Relaxed structures from a DFT study of the C49 ZrSi2(001) / 7.3 O atoms per nm² / C49 ZrSi2(001) junction

They can include metastable forms and reference structures, such as a clean host or a free molecule. Learned potentials proposed many of the starting structures, and made any amorphous part.

One of the parted halves (Si44Zr21), relaxed in r2SCAN with the first 27 atoms held:
65
Lattice="9.2654 0 0 2.6603 8.8753 0 0 0 39" pbc="T T F"
Si 0.092 0.117 28.163
Si 3.687 2.792 28.163
Zr 9.972 2.873 28.163
Si 7.156 3.075 28.163
Zr 7.77 5.831 28.163
Si 10.75 5.751 28.163
Si 4.954 6.034 28.163
Si 8.549 8.709 28.163
Zr 5.569 8.79 28.163
Si 8.251 1.592 29.996
Zr 5.434 1.794 29.996
Si 2.454 1.875 29.996
Si 6.049 4.55 29.996
Zr 3.233 4.753 29.996
Si 9.518 4.833 29.996
Si 3.847 7.509 29.996
Zr 10.296 7.711 29.996
Si 7.316 7.792 29.996
Si 0.092 0.117 31.829
Si 3.687 2.792 31.829
Zr 9.972 2.873 31.829
Si 7.156 3.075 31.829
Zr 7.77 5.831 31.829
Si 10.75 5.751 31.829
Si 4.954 6.034 31.829
Si 8.549 8.709 31.829
Zr 5.569 8.79 31.829
Si 5.523 1.942 19.682
Si 10.463 7.754 19.681
Si 8.421 8.613 20.498
Si 3.505 2.719 20.626
Si 10.629 5.596 20.625
Si 0.166 0.15 20.88
Zr 10.029 2.913 20.912
Si 7.21 3.136 20.88
Zr 7.79 5.89 20.893
Si 5.006 6.072 20.911
Zr 5.631 8.79 20.894
Si 8.252 1.591 22.57
Zr 5.429 1.783 22.648
Si 2.501 1.879 22.636
Si 6.055 4.564 22.577
Zr 3.216 4.74 22.57
Si 9.536 4.876 22.636
Si 3.863 7.509 22.577
Zr 10.285 7.707 22.647
Si 7.379 7.837 22.619
Si 0.097 0.114 24.496
Si 3.674 2.803 24.469
Zr 9.982 2.88 24.472
Si 7.154 3.081 24.494
Si 10.756 5.736 24.47
Zr 7.788 5.838 24.491
Si 4.946 6.029 24.485
Si 8.543 8.705 24.484
Zr 5.582 8.803 24.491
Si 8.252 1.593 26.309
Zr 5.422 1.793 26.303
Si 2.464 1.879 26.322
Si 6.051 4.551 26.313
Zr 3.222 4.744 26.321
Si 9.526 4.84 26.322
Si 3.85 7.509 26.312
Zr 10.292 7.7 26.302
Si 7.319 7.793 26.328

One of the parted halves (O5Si42Zr22), relaxed in r2SCAN with the first 27 atoms held:
69
Lattice="9.2654 0 0 2.6603 8.8753 0 0 0 39" pbc="T T F"
Si 5.342 1.677 6.5
Zr 2.526 1.88 6.5
Si 8.811 1.96 6.5
Si 3.141 4.636 6.5
Zr 9.59 4.838 6.5
Si 6.609 4.919 6.5
Si 10.204 7.594 6.5
Zr 7.388 7.797 6.5
Si 4.408 7.877 6.5
Zr 0 0 8.333
Si 6.449 0.202 8.333
Si 10.044 2.878 8.333
Zr 7.064 2.958 8.333
Si 4.247 3.161 8.333
Si 7.842 5.836 8.333
Zr 4.862 5.917 8.333
Si 2.045 6.119 8.333
Si 5.64 8.795 8.333
Si 5.342 1.677 10.166
Zr 2.526 1.88 10.166
Si 8.811 1.96 10.166
Si 3.141 4.636 10.166
Zr 9.59 4.838 10.166
Si 6.609 4.919 10.166
Si 10.204 7.594 10.166
Zr 7.388 7.797 10.166
Si 4.408 7.877 10.166
Zr 0.004 0.016 12.03
Si 6.452 0.209 12.007
Si 10.035 2.871 12.03
Zr 7.088 2.953 12.024
Si 4.242 3.158 11.997
Si 7.857 5.837 11.995
Zr 4.856 5.917 12
Si 2.027 6.11 12.018
Si 5.636 8.806 12
Si 5.344 1.68 13.823
Si 3.111 4.629 13.836
Si 6.602 4.936 13.801
Zr 7.384 7.787 13.795
Si 4.393 7.862 13.825
Zr 2.496 1.877 13.865
Si 8.866 1.971 13.941
Zr 9.563 4.814 13.894
Si 10.209 7.577 13.868
Si 6.467 0.263 15.648
Zr 4.867 5.908 15.624
Si 5.604 8.719 15.634
Zr 7.068 3.04 15.664
Si 4.236 3.137 15.704
Si 7.698 5.836 15.662
Si 2.091 6.076 15.661
Zr 2.704 8.812 15.733
Si 9.897 2.756 15.998
Si 5.476 1.716 17.364
Si 2.998 4.504 17.362
Zr 7.358 7.844 17.479
Zr 2.688 1.67 17.583
Si 6.617 4.97 17.61
Zr 9.391 5.102 17.654
Si 4.389 7.772 17.739
Si 10.371 8.368 17.842
O 9.338 7.14 18.25
O 5.699 8.533 18.522
Zr 8.964 2.069 18.624
Si 4.56 5.623 18.628
O 7.792 0.472 19.128
O 1.479 1.736 19.168
O 9.038 3.957 19.174

One of the parted halves (OSi44Zr21), relaxed in r2SCAN with the first 27 atoms held:
66
Lattice="9.2654 0 0 2.6603 8.8753 0 0 0 39" pbc="T T F"
Si 0.092 0.117 28.163
Si 3.687 2.792 28.163
Zr 9.972 2.873 28.163
Si 7.156 3.075 28.163
Zr 7.77 5.831 28.163
Si 10.75 5.751 28.163
Si 4.954 6.034 28.163
Si 8.549 8.709 28.163
Zr 5.569 8.79 28.163
Si 8.251 1.592 29.996
Zr 5.434 1.794 29.996
Si 2.454 1.875 29.996
Si 6.049 4.55 29.996
Zr 3.233 4.753 29.996
Si 9.518 4.833 29.996
Si 3.847 7.509 29.996
Zr 10.296 7.711 29.996
Si 7.316 7.792 29.996
Si 0.092 0.117 31.829
Si 3.687 2.792 31.829
Zr 9.972 2.873 31.829
Si 7.156 3.075 31.829
Zr 7.77 5.831 31.829
Si 10.75 5.751 31.829
Si 4.954 6.034 31.829
Si 8.549 8.709 31.829
Zr 5.569 8.79 31.829
Si 5.711 2.015 19.651
Si 10.403 7.722 19.685
O 2.527 2.005 19.767
Si 8.378 8.665 20.489
Si 3.744 2.884 20.574
Si 10.634 5.552 20.604
Si 0.096 0.101 20.93
Zr 2.88 0.056 20.853
Zr 10.085 2.829 20.874
Si 7.294 3.153 20.912
Zr 7.799 5.912 20.874
Si 5.044 6.087 20.903
Si 8.266 1.589 22.597
Zr 5.442 1.777 22.649
Si 6.071 4.576 22.582
Zr 3.232 4.742 22.551
Si 9.542 4.862 22.619
Si 3.867 7.51 22.573
Zr 10.269 7.697 22.646
Si 7.335 7.853 22.585
Si 2.542 1.917 22.676
Si 0.098 0.111 24.498
Si 3.705 2.819 24.477
Zr 9.983 2.887 24.481
Si 7.159 3.084 24.505
Si 10.748 5.725 24.466
Zr 7.79 5.842 24.486
Si 4.957 6.023 24.485
Si 8.524 8.701 24.473
Zr 5.583 8.803 24.5
Si 8.254 1.59 26.311
Zr 5.429 1.791 26.308
Si 2.468 1.882 26.323
Si 6.052 4.556 26.315
Zr 3.223 4.745 26.319
Si 9.52 4.837 26.322
Si 3.848 7.509 26.311
Zr 10.289 7.7 26.296
Si 7.316 7.791 26.328

One of the parted halves (O4Si42Zr22), relaxed in r2SCAN with the first 27 atoms held:
68
Lattice="9.2654 0 0 2.6603 8.8753 0 0 0 39" pbc="T T F"
Si 5.342 1.677 6.5
Zr 2.526 1.88 6.5
Si 8.811 1.96 6.5
Si 3.141 4.636 6.5
Zr 9.59 4.838 6.5
Si 6.609 4.919 6.5
Si 10.204 7.594 6.5
Zr 7.388 7.797 6.5
Si 4.408 7.877 6.5
Zr 0 0 8.333
Si 6.449 0.202 8.333
Si 10.044 2.878 8.333
Zr 7.064 2.958 8.333
Si 4.247 3.161 8.333
Si 7.842 5.836 8.333
Zr 4.862 5.917 8.333
Si 2.045 6.119 8.333
Si 5.64 8.795 8.333
Si 5.342 1.677 10.166
Zr 2.526 1.88 10.166
Si 8.811 1.96 10.166
Si 3.141 4.636 10.166
Zr 9.59 4.838 10.166
Si 6.609 4.919 10.166
Si 10.204 7.594 10.166
Zr 7.388 7.797 10.166
Si 4.408 7.877 10.166
Zr 9.265 0.015 12.031
Si 6.448 0.21 12.006
Si 10.035 2.869 12.031
Zr 7.091 2.953 12.023
Si 4.245 3.157 12.005
Si 7.858 5.833 11.998
Zr 4.86 5.921 11.999
Si 2.03 6.11 12.02
Si 5.635 8.811 11.999
Si 5.343 1.677 13.825
Si 3.119 4.637 13.834
Si 6.611 4.923 13.807
Zr 7.377 7.788 13.795
Si 4.403 7.879 13.819
Zr 2.505 1.882 13.881
Si 8.865 1.971 13.935
Zr 9.571 4.811 13.895
Si 10.199 7.579 13.865
Zr 4.887 5.931 15.618
Si 5.634 8.738 15.645
Si 6.448 0.23 15.684
Zr 7.066 3.013 15.669
Si 4.26 3.163 15.709
Si 7.74 5.837 15.655
Si 2.096 6.087 15.663
Zr 2.694 8.818 15.715
Si 9.885 2.755 15.999
Si 5.422 1.67 17.385
Si 3.074 4.59 17.38
Zr 7.37 7.781 17.428
Zr 2.661 1.756 17.544
Si 6.655 4.931 17.576
Si 4.544 7.944 17.619
Zr 9.425 5.089 17.681
Si 10.332 8.341 17.839
O 9.349 7.096 18.324
Zr 9.006 2.029 18.64
Si 4.718 5.812 18.597
O 7.818 0.451 19.12
O 1.553 1.723 19.183
O 9.049 3.917 19.183

One of the parted halves (O2Si44Zr21), relaxed in r2SCAN with the first 27 atoms held:
67
Lattice="9.2654 0 0 2.6603 8.8753 0 0 0 39" pbc="T T F"
Si 0.092 0.117 28.163
Si 3.687 2.792 28.163
Zr 9.972 2.873 28.163
Si 7.156 3.075 28.163
Zr 7.77 5.831 28.163
Si 10.75 5.751 28.163
Si 4.954 6.034 28.163
Si 8.549 8.709 28.163
Zr 5.569 8.79 28.163
Si 8.251 1.592 29.996
Zr 5.434 1.794 29.996
Si 2.454 1.875 29.996
Si 6.049 4.55 29.996
Zr 3.233 4.753 29.996
Si 9.518 4.833 29.996
Si 3.847 7.509 29.996
Zr 10.296 7.711 29.996
Si 7.316 7.792 29.996
Si 0.092 0.117 31.829
Si 3.687 2.792 31.829
Zr 9.972 2.873 31.829
Si 7.156 3.075 31.829
Zr 7.77 5.831 31.829
Si 10.75 5.751 31.829
Si 4.954 6.034 31.829
Si 8.549 8.709 31.829
Zr 5.569 8.79 31.829
O 2.493 2.035 19.743
Si 5.683 1.989 19.653
O 9.685 4.824 19.742
Si 10.555 7.894 19.653
Si 3.715 2.891 20.547
Si 10.855 5.749 20.548
Si 8.429 8.619 20.466
Zr 2.901 0.067 20.835
Zr 10.022 2.908 20.844
Zr 7.916 5.781 20.835
Si 5.081 6.129 20.888
Si 0.141 0.181 20.975
Si 7.232 3.105 20.974
Zr 3.241 4.758 22.509
Si 7.349 7.815 22.538
Si 8.269 1.604 22.63
Zr 5.428 1.766 22.649
Si 6.075 4.589 22.576
Si 3.891 7.521 22.577
Zr 10.268 7.711 22.649
Si 2.522 1.93 22.655
Si 9.593 4.881 22.655
Si 0.102 0.115 24.512
Si 3.687 2.811 24.467
Zr 9.988 2.884 24.499
Si 7.157 3.087 24.512
Si 10.769 5.745 24.468
Zr 7.791 5.843 24.491
Si 4.954 6.035 24.482
Si 8.517 8.685 24.463
Zr 5.587 8.804 24.491
Si 8.251 1.591 26.316
Zr 5.429 1.789 26.3
Si 2.465 1.875 26.325
Si 6.051 4.555 26.313
Zr 3.222 4.743 26.315
Si 9.522 4.842 26.325
Si 3.854 7.508 26.313
Zr 10.29 7.707 26.3
Si 7.313 7.789 26.326

One of the parted halves (O6Si41Zr22), relaxed in r2SCAN with the first 27 atoms held:
69
Lattice="9.2654 0 0 2.6603 8.8753 0 0 0 39" pbc="T T F"
Si 5.342 1.677 6.5
Zr 2.526 1.88 6.5
Si 8.811 1.96 6.5
Si 3.141 4.636 6.5
Zr 9.59 4.838 6.5
Si 6.609 4.919 6.5
Si 10.204 7.594 6.5
Zr 7.388 7.797 6.5
Si 4.408 7.877 6.5
Zr 0 0 8.333
Si 6.449 0.202 8.333
Si 10.044 2.878 8.333
Zr 7.064 2.958 8.333
Si 4.247 3.161 8.333
Si 7.842 5.836 8.333
Zr 4.862 5.917 8.333
Si 2.045 6.119 8.333
Si 5.64 8.795 8.333
Si 5.342 1.677 10.166
Zr 2.526 1.88 10.166
Si 8.811 1.96 10.166
Si 3.141 4.636 10.166
Zr 9.59 4.838 10.166
Si 6.609 4.919 10.166
Si 10.204 7.594 10.166
Zr 7.388 7.797 10.166
Si 4.408 7.877 10.166
Si 6.443 0.192 11.999
Si 10.022 2.859 12.002
Zr 7.069 2.973 12.03
Si 4.253 3.155 11.989
Si 7.846 5.84 12.009
Zr 4.881 5.924 12.006
Si 2.045 6.114 11.963
Si 5.613 8.782 12.016
Zr 11.921 8.869 12.016
Zr 2.491 1.869 13.83
Zr 9.602 4.813 13.841
Si 4.346 7.839 13.841
Si 5.342 1.658 13.879
Si 8.794 1.92 13.854
Si 3.168 4.654 13.872
Si 6.638 4.962 13.859
Si 10.205 7.588 13.919
Zr 7.367 7.803 13.878
Si 4.246 3.193 15.54
Zr 7.066 3.04 15.638
Si 2.116 6.097 15.559
Si 5.5 8.787 15.64
Si 6.459 0.135 15.692
Si 9.852 2.726 15.744
Si 7.942 5.862 15.719
Zr 4.961 5.968 15.737
Zr 11.91 8.857 15.764
Zr 2.412 1.907 17.543
Si 3.736 4.328 17.57
Zr 9.972 4.759 17.595
Si 4.548 8.02 17.623
Zr 7.27 8.009 17.581
Si 7.1 5.026 17.694
Si 5.382 2.587 18.028
O 4.377 1.239 18.084
O 8.387 0.139 18.156
Si 9.964 7.798 18.207
Zr 8.159 2.144 18.36
O 10.566 6.372 18.636
O 10.034 2.898 18.663
O 8.641 8.095 19.065
O 6.435 2.413 19.305

One of the parted halves (Si45Zr21), relaxed in r2SCAN with the first 27 atoms held:
66
Lattice="9.2654 0 0 2.6603 8.8753 0 0 0 39" pbc="T T F"
Si 0.092 0.117 28.163
Si 3.687 2.792 28.163
Zr 9.972 2.873 28.163
Si 7.156 3.075 28.163
Zr 7.77 5.831 28.163
Si 10.75 5.751 28.163
Si 4.954 6.034 28.163
Si 8.549 8.709 28.163
Zr 5.569 8.79 28.163
Si 8.251 1.592 29.996
Zr 5.434 1.794 29.996
Si 2.454 1.875 29.996
Si 6.049 4.55 29.996
Zr 3.233 4.753 29.996
Si 9.518 4.833 29.996
Si 3.847 7.509 29.996
Zr 10.296 7.711 29.996
Si 7.316 7.792 29.996
Si 0.092 0.117 31.829
Si 3.687 2.792 31.829
Zr 9.972 2.873 31.829
Si 7.156 3.075 31.829
Zr 7.77 5.831 31.829
Si 10.75 5.751 31.829
Si 4.954 6.034 31.829
Si 8.549 8.709 31.829
Zr 5.569 8.79 31.829
Si 5.582 1.905 19.646
Si 3.381 4.864 19.644
Si 10.443 7.821 19.647
Si 3.554 2.693 20.532
Si 10.619 5.651 20.535
Si 8.415 8.609 20.532
Si 0.163 0.169 20.888
Zr 10.032 2.916 20.897
Si 7.226 3.127 20.889
Zr 7.831 5.874 20.896
Si 5.025 6.086 20.888
Zr 5.628 8.833 20.896
Si 8.264 1.6 22.581
Zr 5.436 1.794 22.641
Si 2.514 1.918 22.619
Si 6.062 4.559 22.581
Zr 3.234 4.753 22.642
Si 9.577 4.876 22.619
Si 3.86 7.517 22.581
Zr 10.298 7.711 22.641
Si 7.376 7.835 22.618
Si 0.094 0.12 24.497
Si 3.683 2.789 24.481
Zr 9.989 2.884 24.48
Si 7.157 3.078 24.498
Si 10.746 5.748 24.481
Zr 7.787 5.843 24.48
Si 4.955 6.037 24.497
Si 8.545 8.706 24.481
Zr 5.586 8.801 24.48
Si 8.254 1.594 26.311
Zr 5.426 1.787 26.31
Si 2.46 1.878 26.325
Si 6.052 4.552 26.311
Zr 3.225 4.746 26.309
Si 9.523 4.836 26.325
Si 3.85 7.511 26.311
Zr 10.288 7.705 26.31
Si 7.321 7.795 26.325

One of the parted halves (O4Si41Zr22), relaxed in r2SCAN with the first 27 atoms held:
67
Lattice="9.2654 0 0 2.6603 8.8753 0 0 0 39" pbc="T T F"
Si 5.342 1.677 6.5
Zr 2.526 1.88 6.5
Si 8.811 1.96 6.5
Si 3.141 4.636 6.5
Zr 9.59 4.838 6.5
Si 6.609 4.919 6.5
Si 10.204 7.594 6.5
Zr 7.388 7.797 6.5
Si 4.408 7.877 6.5
Zr 0 0 8.333
Si 6.449 0.202 8.333
Si 10.044 2.878 8.333
Zr 7.064 2.958 8.333
Si 4.247 3.161 8.333
Si 7.842 5.836 8.333
Zr 4.862 5.917 8.333
Si 2.045 6.119 8.333
Si 5.64 8.795 8.333
Si 5.342 1.677 10.166
Zr 2.526 1.88 10.166
Si 8.811 1.96 10.166
Si 3.141 4.636 10.166
Zr 9.59 4.838 10.166
Si 6.609 4.919 10.166
Si 10.204 7.594 10.166
Zr 7.388 7.797 10.166
Si 4.408 7.877 10.166
Si 6.446 0.2 12.013
Si 10.032 2.872 12
Zr 7.068 2.975 12.029
Si 4.256 3.154 12.002
Si 7.844 5.841 12.01
Zr 4.88 5.923 12.014
Si 2.051 6.102 12.006
Si 5.639 8.8 12.009
Zr 2.666 8.873 12.023
Zr 2.522 1.89 13.83
Si 8.789 1.958 13.846
Zr 9.574 4.815 13.833
Si 4.415 7.859 13.834
Si 5.367 1.666 13.862
Si 3.139 4.675 13.884
Si 6.653 4.964 13.886
Si 10.2 7.564 13.859
Zr 7.388 7.79 13.873
Zr 2.705 8.855 15.599
Si 6.467 0.132 15.741
Si 9.879 2.757 15.742
Zr 7.089 3.018 15.726
Si 4.254 3.182 15.695
Si 7.955 5.867 15.731
Si 2.084 6.065 15.702
Si 5.535 8.846 15.686
Zr 4.942 5.965 15.755
Si 5.224 1.575 17.354
Si 3.257 4.63 17.37
Zr 2.438 2.034 17.494
Zr 7.193 7.821 17.475
Si 4.425 8.161 17.648
Zr 9.763 4.712 17.713
Si 6.936 5.125 17.665
O 6.68 2.215 17.921
Zr 8.541 1.439 18.233
O 9.977 2.765 18.681
Si 9.543 7.671 18.905
O 10.148 6.185 19.075
O 10.564 8.827 19.412

One of the parted halves (O2Si45Zr21), relaxed in r2SCAN with the first 27 atoms held:
68
Lattice="9.2654 0 0 2.6603 8.8753 0 0 0 39" pbc="T T F"
Si 0.092 0.117 28.163
Si 3.687 2.792 28.163
Zr 9.972 2.873 28.163
Si 7.156 3.075 28.163
Zr 7.77 5.831 28.163
Si 10.75 5.751 28.163
Si 4.954 6.034 28.163
Si 8.549 8.709 28.163
Zr 5.569 8.79 28.163
Si 8.251 1.592 29.996
Zr 5.434 1.794 29.996
Si 2.454 1.875 29.996
Si 6.049 4.55 29.996
Zr 3.233 4.753 29.996
Si 9.518 4.833 29.996
Si 3.847 7.509 29.996
Zr 10.296 7.711 29.996
Si 7.316 7.792 29.996
Si 0.092 0.117 31.829
Si 3.687 2.792 31.829
Zr 9.972 2.873 31.829
Si 7.156 3.075 31.829
Zr 7.77 5.831 31.829
Si 10.75 5.751 31.829
Si 4.954 6.034 31.829
Si 8.549 8.709 31.829
Zr 5.569 8.79 31.829
Si 5.65 2.076 19.612
Si 3.563 4.875 19.613
Si 10.745 8.047 19.551
O 9.565 4.954 19.768
O 7.445 7.802 19.77
Si 10.853 5.863 20.369
Si 8.685 8.774 20.373
Si 3.545 2.684 20.502
Zr 7.816 5.864 20.847
Si 0.295 0.266 20.927
Zr 9.964 3.037 20.857
Zr 5.724 8.733 20.858
Si 7.199 3.157 20.968
Si 5.045 6.05 20.967
Si 8.284 1.625 22.597
Zr 5.437 1.778 22.619
Si 2.517 1.921 22.57
Si 6.071 4.566 22.642
Zr 3.22 4.757 22.62
Si 9.603 4.934 22.638
Si 3.889 7.529 22.597
Zr 10.318 7.727 22.58
Si 7.438 7.841 22.639
Si 0.098 0.123 24.492
Si 3.673 2.781 24.46
Zr 9.996 2.891 24.48
Si 7.162 3.074 24.505
Zr 7.789 5.843 24.503
Si 10.756 5.77 24.479
Si 4.954 6.041 24.504
Si 8.569 8.708 24.48
Zr 5.594 8.806 24.48
Si 8.257 1.596 26.314
Zr 5.425 1.788 26.305
Si 2.46 1.878 26.319
Si 6.05 4.549 26.317
Zr 3.225 4.744 26.304
Si 9.526 4.837 26.327
Si 3.854 7.512 26.314
Zr 10.292 7.707 26.311
Si 7.323 7.797 26.327

One of the parted halves (O5Si41Zr22), relaxed in r2SCAN with the first 27 atoms held:
68
Lattice="9.2654 0 0 2.6603 8.8753 0 0 0 39" pbc="T T F"
Si 5.342 1.677 6.5
Zr 2.526 1.88 6.5
Si 8.811 1.96 6.5
Si 3.141 4.636 6.5
Zr 9.59 4.838 6.5
Si 6.609 4.919 6.5
Si 10.204 7.594 6.5
Zr 7.388 7.797 6.5
Si 4.408 7.877 6.5
Zr 0 0 8.333
Si 6.449 0.202 8.333
Si 10.044 2.878 8.333
Zr 7.064 2.958 8.333
Si 4.247 3.161 8.333
Si 7.842 5.836 8.333
Zr 4.862 5.917 8.333
Si 2.045 6.119 8.333
Si 5.64 8.795 8.333
Si 5.342 1.677 10.166
Zr 2.526 1.88 10.166
Si 8.811 1.96 10.166
Si 3.141 4.636 10.166
Zr 9.59 4.838 10.166
Si 6.609 4.919 10.166
Si 10.204 7.594 10.166
Zr 7.388 7.797 10.166
Si 4.408 7.877 10.166
Si 6.437 0.195 12.031
Si 10.042 2.877 12.001
Zr 7.06 2.964 12.024
Si 4.238 3.152 12.014
Si 7.85 5.842 12.008
Zr 4.862 5.917 12.003
Si 2.034 6.114 12.014
Si 5.647 8.801 12.009
Zr 2.666 8.87 12.024
Zr 2.501 1.868 13.849
Si 8.8 1.951 13.833
Zr 9.572 4.816 13.847
Si 6.606 4.945 13.825
Si 4.432 7.866 13.826
Si 5.339 1.666 13.887
Si 3.14 4.634 13.852
Si 10.193 7.594 13.887
Zr 7.381 7.792 13.884
Zr 7.023 3.026 15.628
Zr 2.712 8.815 15.629
Si 9.865 2.743 15.738
Si 4.21 3.217 15.711
Si 7.805 5.769 15.689
Zr 4.912 5.953 15.69
Si 2.089 6.066 15.707
Si 5.562 8.776 15.692
Si 6.51 0.249 15.839
Si 3.195 4.677 17.416
Zr 7.385 7.794 17.499
Zr 2.423 1.954 17.554
Zr 9.633 4.723 17.551
Si 6.788 4.993 17.628
Si 4.526 8.026 17.63
Si 5.644 2.027 17.716
Si 10.621 7.8 17.717
O 4.371 1.089 18.187
O 9.367 6.836 18.185
Zr 8.405 1.675 18.338
O 9.989 2.839 18.673
O 6.579 2.131 19.05
O 10.971 8.672 19.051

One of the parted halves (OSi45Zr21), relaxed in r2SCAN with the first 27 atoms held:
67
Lattice="9.2654 0 0 2.6603 8.8753 0 0 0 39" pbc="T T F"
Si 0.092 0.117 28.163
Si 3.687 2.792 28.163
Zr 9.972 2.873 28.163
Si 7.156 3.075 28.163
Zr 7.77 5.831 28.163
Si 10.75 5.751 28.163
Si 4.954 6.034 28.163
Si 8.549 8.709 28.163
Zr 5.569 8.79 28.163
Si 8.251 1.592 29.996
Zr 5.434 1.794 29.996
Si 2.454 1.875 29.996
Si 6.049 4.55 29.996
Zr 3.233 4.753 29.996
Si 9.518 4.833 29.996
Si 3.847 7.509 29.996
Zr 10.296 7.711 29.996
Si 7.316 7.792 29.996
Si 0.092 0.117 31.829
Si 3.687 2.792 31.829
Zr 9.972 2.873 31.829
Si 7.156 3.075 31.829
Zr 7.77 5.831 31.829
Si 10.75 5.751 31.829
Si 4.954 6.034 31.829
Si 8.549 8.709 31.829
Zr 5.569 8.79 31.829
Si 3.609 4.914 19.604
Si 10.56 8.025 19.604
Si 5.521 1.858 19.658
O 9.598 4.893 19.774
Si 10.873 5.842 20.358
Si 3.51 2.745 20.519
Si 8.454 8.551 20.519
Si 0.215 0.252 20.91
Zr 9.938 2.999 20.873
Si 7.149 3.069 20.937
Zr 7.883 5.761 20.873
Si 5.119 6.111 20.91
Zr 5.672 8.865 20.886
Si 8.262 1.608 22.611
Zr 5.418 1.78 22.646
Si 2.498 1.946 22.599
Si 6.068 4.555 22.611
Zr 3.234 4.776 22.613
Si 3.885 7.535 22.573
Zr 10.32 7.704 22.613
Si 7.399 7.811 22.598
Si 9.619 4.907 22.661
Si 0.1 0.118 24.497
Si 3.669 2.8 24.471
Zr 9.99 2.885 24.49
Si 7.155 3.076 24.505
Zr 7.788 5.843 24.49
Si 10.77 5.765 24.491
Si 4.956 6.042 24.496
Si 8.551 8.689 24.471
Zr 5.593 8.806 24.474
Si 8.252 1.593 26.314
Zr 5.423 1.785 26.302
Si 2.459 1.877 26.323
Si 6.051 4.55 26.315
Zr 3.228 4.747 26.311
Si 9.527 4.839 26.329
Si 3.855 7.514 26.313
Zr 10.291 7.706 26.311
Si 7.321 7.794 26.322
